Relaxed structures: F-43m VFeSb(110) on I-42d CuInS2(110)

2 cells of VFeSb(110) on 1 of CuInS2(110), with [1-1-2] along [1-11]; the film is strained by −3.3% and −4.2% in the plane and +4.4% along its normal. The learned potential PET-MAD placed the film on the substrate, for up to three pairs of terminations. DFT then relaxed up to 6 Å on each side of the interface, with the rest of the substrate held and the rest of the film rigid, and the same atoms of each slab alone.

The interface (12 Cu, 22 Fe, 12 In, 24 S, 22 Sb and 22 V atoms), relaxed in r2SCAN+rVV10:
114
Lattice="6.7768 0 0 -2.3177 6.3681 0 0 0 60.48" pbc="T T F"
S 1.046 3.769 7.73
S 5.702 0.843 7.854
Cu -0.854 2.984 8.53
In 1.35 5.997 8.462
Cu 2.058 3.312 9.712
S 4.342 3.916 9.799
In 0.067 0.03 9.879
S 2.329 0.976 10.019
S 1.138 4.064 11.705
In 5.593 3.179 11.814
Cu 1.089 6.367 11.814
S 5.591 0.704 11.939
S 2.187 0.704 13.651
Cu 0 0 13.763
In 2.23 3.184 13.763
S 4.546 4.072 13.876
S 5.705 0.888 15.594
In 3.388 0 15.707
Cu -1.159 3.184 15.707
S 1.028 3.888 15.82
S 4.416 3.888 17.538
In 0 0 17.65
Cu 2.23 3.184 17.65
S 2.316 0.888 17.763
S 1.157 4.072 19.481
Cu 3.388 0 19.594
In -1.159 3.184 19.594
S 5.575 0.704 19.707
S 2.187 0.704 21.425
Cu 0 0 21.537
In 2.23 3.184 21.537
S 4.546 4.072 21.65
S 5.705 0.888 23.368
In 3.388 0 23.481
Cu -1.159 3.184 23.481
S 1.028 3.888 23.594
S 4.431 3.917 25.314
In 0.026 0.033 25.419
Cu 2.268 3.18 25.37
S 2.353 0.907 25.571
S 1.124 4.168 27.1
Cu 3.412 0.073 27.457
S 5.624 0.775 27.481
In 5.562 3.291 27.461
In 2.002 3.237 29.135
Cu 0.14 0.248 29.229
S 2.459 0.774 29.425
S 4.625 4.278 29.603
Sb 5.794 1.244 31.308
V 3.498 2.836 31.418
V -1.081 6.045 31.403
Fe 3.399 0.587 31.471
Fe -1.157 3.732 31.486
Sb 1.197 4.483 31.477
Fe 0.027 0.542 33.497
V 0.051 2.871 33.497
Fe 2.284 3.708 33.518
V 2.317 6.102 33.502
Sb 2.345 1.278 33.559
Sb 4.587 4.479 33.567
Fe 3.438 0.536 35.637
Sb 5.766 1.279 35.63
V 3.467 2.883 35.645
Fe -1.11 3.719 35.641
Sb 1.218 4.461 35.619
V -1.077 6.066 35.65
Fe 0.046 0.537 37.741
Sb 2.381 1.274 37.74
V 0.085 2.881 37.741
Fe 2.276 3.722 37.741
Sb 4.61 4.458 37.74
V 2.314 6.065 37.741
Fe 3.434 0.537 39.859
Sb 5.769 1.274 39.859
V 3.473 2.881 39.86
Fe -1.113 3.722 39.859
Sb 1.222 4.458 39.859
V -1.074 6.065 39.86
Fe 0.046 0.537 41.978
Sb 2.381 1.274 41.977
V 0.085 2.881 41.978
Fe 2.276 3.722 41.978
Sb 4.61 4.458 41.977
V 2.314 6.065 41.978
Fe 3.434 0.537 44.096
Sb 5.769 1.274 44.096
V 3.473 2.881 44.097
Fe -1.113 3.722 44.096
Sb 1.222 4.458 44.096
V -1.074 6.065 44.097
Fe 0.046 0.537 46.215
Sb 2.381 1.274 46.214
V 0.085 2.881 46.215
Fe 2.276 3.722 46.215
Sb 4.61 4.458 46.214
V 2.314 6.065 46.215
Fe 3.464 0.514 48.268
V 3.5 2.864 48.284
Fe -1.083 3.698 48.268
V -1.047 6.048 48.284
Sb 5.798 1.252 48.373
Sb 1.251 4.436 48.373
Sb 2.404 1.259 50.349
Sb 4.634 4.443 50.349
Fe 0.097 0.501 50.471
Fe 2.326 3.685 50.471
V 0.114 2.862 50.566
V 2.343 6.046 50.566
Fe 3.52 0.476 52.365
V 3.599 2.796 52.361
Fe -1.027 3.66 52.365
V -0.948 5.98 52.361
Sb 5.921 1.167 52.784
Sb 1.374 4.351 52.784

The strained slab of F-43m VFeSb(110) alone (22 Fe, 22 Sb and 22 V atoms), relaxed in r2SCAN+rVV10:
66
Lattice="6.7768 0 0 -2.3177 6.3681 0 0 0 35.84" pbc="T T F"
Sb 5.894 1.273 7.069
Sb 1.347 4.457 7.069
Fe 3.475 0.594 7.541
Fe -1.072 3.779 7.542
V 3.53 2.929 7.575
V -1.017 6.113 7.575
Fe 0.037 0.63 9.393
V 0.023 3.012 9.352
Fe 2.267 3.813 9.393
V 2.252 6.196 9.352
Sb 2.326 1.4 9.566
Sb 4.555 4.584 9.566
Sb 5.753 1.372 11.531
Sb 1.206 4.556 11.531
Fe 3.417 0.635 11.612
V 3.454 2.982 11.618
Fe -1.13 3.819 11.612
V -1.093 6.166 11.618
Fe 0.014 0.647 13.684
Sb 2.349 1.383 13.683
V 0.053 2.991 13.684
Fe 2.244 3.831 13.684
Sb 4.579 4.567 13.683
V 2.283 6.175 13.684
Fe 3.403 0.647 15.802
Sb 5.737 1.383 15.802
V 3.441 2.991 15.803
Fe -1.145 3.831 15.802
Sb 1.19 4.567 15.802
V -1.106 6.175 15.803
Fe 0.014 0.647 17.921
Sb 2.349 1.383 17.92
V 0.053 2.991 17.921
Fe 2.244 3.831 17.921
Sb 4.579 4.567 17.92
V 2.283 6.175 17.921
Fe 3.403 0.647 20.039
Sb 5.737 1.383 20.039
V 3.441 2.991 20.04
Fe -1.145 3.831 20.039
Sb 1.19 4.567 20.039
V -1.106 6.175 20.04
Fe 0.014 0.647 22.158
Sb 2.349 1.383 22.157
V 0.053 2.991 22.158
Fe 2.244 3.831 22.158
Sb 4.579 4.567 22.157
V 2.283 6.175 22.158
Fe 3.433 0.624 24.212
V 3.468 2.973 24.227
Fe -1.115 3.808 24.212
V -1.079 6.157 24.227
Sb 5.767 1.362 24.316
Sb 1.22 4.546 24.316
Sb 2.373 1.368 26.292
Sb 4.602 4.552 26.292
Fe 0.065 0.611 26.414
Fe 2.294 3.795 26.414
V 0.082 2.972 26.509
V 2.312 6.156 26.509
Fe 3.489 0.586 28.308
V 3.567 2.906 28.304
Fe -1.059 3.77 28.308
V -0.98 6.09 28.304
Sb 5.889 1.276 28.727
Sb 1.342 4.461 28.727
